Relaxed structures: Au2Bi3

Films of Au2Bi3 with (0001) faces were cut to different thicknesses. Each has the bulk's composition, and bare surfaces. The in-plane lattice was held at the bulk's, and all atoms relaxed.

Au2Bi3 (P63/mmc), relaxed in r2SCAN+SOC:
{"group": "P6_3/mmc", "cell": {"a": 4.859, "c": 13.502}, "sites": [["Au", "4f", "1/3", "2/3", 0.1458], ["Bi", "2b", 0, 0, 0.25], ["Bi", "4f", "1/3", "2/3", 0.5769]]}

The (0001) surface of Au2Bi3 (P63/mmc), 6.7 Å film, relaxed in r2SCAN:
5
Lattice="4.844 0 0 -2.422 4.1951 0 0 0 17.6186" pbc="T T F"
Bi 2.422 1.398 6.51
Au 0 2.797 7.29
Bi 0 0 8.809
Au 0 2.797 10.329
Bi 2.422 1.398 11.108

The (0001) surface of Au2Bi3 (P63/mmc), 6.7 Å film, relaxed in PBEsol:
5
Lattice="4.8117 0 0 -2.4059 4.1671 0 0 0 17.6186" pbc="T T F"
Bi 2.406 1.389 6.562
Au 0 2.778 7.317
Bi 0 0 8.809
Au 0 2.778 10.302
Bi 2.406 1.389 11.056

The (0001) surface of Au2Bi3 (P63/mmc), 6.7 Å film, relaxed in r2SCAN+SOC:
5
Lattice="4.8585 0 0 -2.4293 4.2076 0 0 0 17.6186" pbc="T T F"
Bi 2.429 1.403 6.456
Au 0 2.805 7.334
Bi 0 0 8.809
Au 0 2.805 10.285
Bi 2.429 1.403 11.163

The (0001) surface of Au2Bi3 (P63/mmc), 13.3 Å film, relaxed in r2SCAN:
10
Lattice="4.844 0 0 -2.422 4.1951 0 0 0 24.2837" pbc="T T F"
Bi 2.422 1.398 6.361
Au 0 2.797 7.291
Bi 0 0 8.533
Au 0 2.797 10.295
Bi 2.422 1.398 10.982
Bi 0 2.797 13.302
Au 2.422 1.398 13.988
Bi 0 0 15.751
Au 2.422 1.398 16.992
Bi 0 2.797 17.923

The (0001) surface of Au2Bi3 (P63/mmc), 13.3 Å film, relaxed in PBEsol:
10
Lattice="4.8117 0 0 -2.4059 4.1671 0 0 0 24.2837" pbc="T T F"
Bi 2.406 1.389 6.472
Au 0 2.778 7.361
Bi 0 0 8.64
Au 0 2.778 10.286
Bi 2.406 1.389 11.024
Bi 0 2.778 13.26
Au 2.406 1.389 13.998
Bi 0 0 15.643
Au 2.406 1.389 16.923
Bi 0 2.778 17.811

The (0001) surface of Au2Bi3 (P63/mmc), 13.3 Å film, relaxed in r2SCAN+SOC:
10
Lattice="4.8585 0 0 -2.4293 4.2076 0 0 0 24.2837" pbc="T T F"
Bi 2.429 1.403 6.333
Au 0 2.805 7.413
Bi 0 0 8.531
Au 0 2.805 10.318
Bi 2.429 1.403 10.995
Bi 0 2.805 13.288
Au 2.429 1.403 13.966
Bi 0 0 15.753
Au 2.429 1.403 16.871
Bi 0 2.805 17.951

The (0001) surface of Au2Bi3 (P63/mmc), 20.0 Å film, relaxed in r2SCAN:
15
Lattice="4.844 0 0 -2.422 4.1951 0 0 0 30.9488" pbc="T T F"
Bi 2.422 1.398 6.302
Au 0 2.797 7.264
Bi 0 0 8.491
Au 0 2.797 10.173
Bi 2.422 1.398 11.048
Bi 0 2.797 13.124
Au 2.422 1.398 14.049
Bi 0 0 15.474
Au 2.422 1.398 16.9
Bi 0 2.797 17.825
Bi 2.422 1.398 19.901
Au 0 2.797 20.775
Bi 0 0 22.457
Au 0 2.797 23.685
Bi 2.422 1.398 24.647

The (0001) surface of Au2Bi3 (P63/mmc), 20.0 Å film, relaxed in PBEsol:
15
Lattice="4.8117 0 0 -2.4059 4.1671 0 0 0 30.9488" pbc="T T F"
Bi 2.406 1.389 6.47
Au 0 2.778 7.372
Bi 0 0 8.657
Au 0 2.778 10.245
Bi 2.406 1.389 11.093
Bi 0 2.778 13.181
Au 2.406 1.389 14.064
Bi 0 0 15.474
Au 2.406 1.389 16.885
Bi 0 2.778 17.768
Bi 2.406 1.389 19.856
Au 0 2.778 20.704
Bi 0 0 22.292
Au 0 2.778 23.576
Bi 2.406 1.389 24.479

The (0001) surface of Au2Bi3 (P63/mmc), 20.0 Å film, relaxed in r2SCAN+SOC:
15
Lattice="4.8585 0 0 -2.4293 4.2076 0 0 0 30.9488" pbc="T T F"
Bi 2.429 1.403 6.301
Au 0 2.805 7.37
Bi 0 0 8.522
Au 0 2.805 10.227
Bi 2.429 1.403 11.032
Bi 0 2.805 13.173
Au 2.429 1.403 14.056
Bi 0 0 15.474
Au 2.429 1.403 16.893
Bi 0 2.805 17.776
Bi 2.429 1.403 19.917
Au 0 2.805 20.722
Bi 0 0 22.427
Au 0 2.805 23.579
Bi 2.429 1.403 24.648
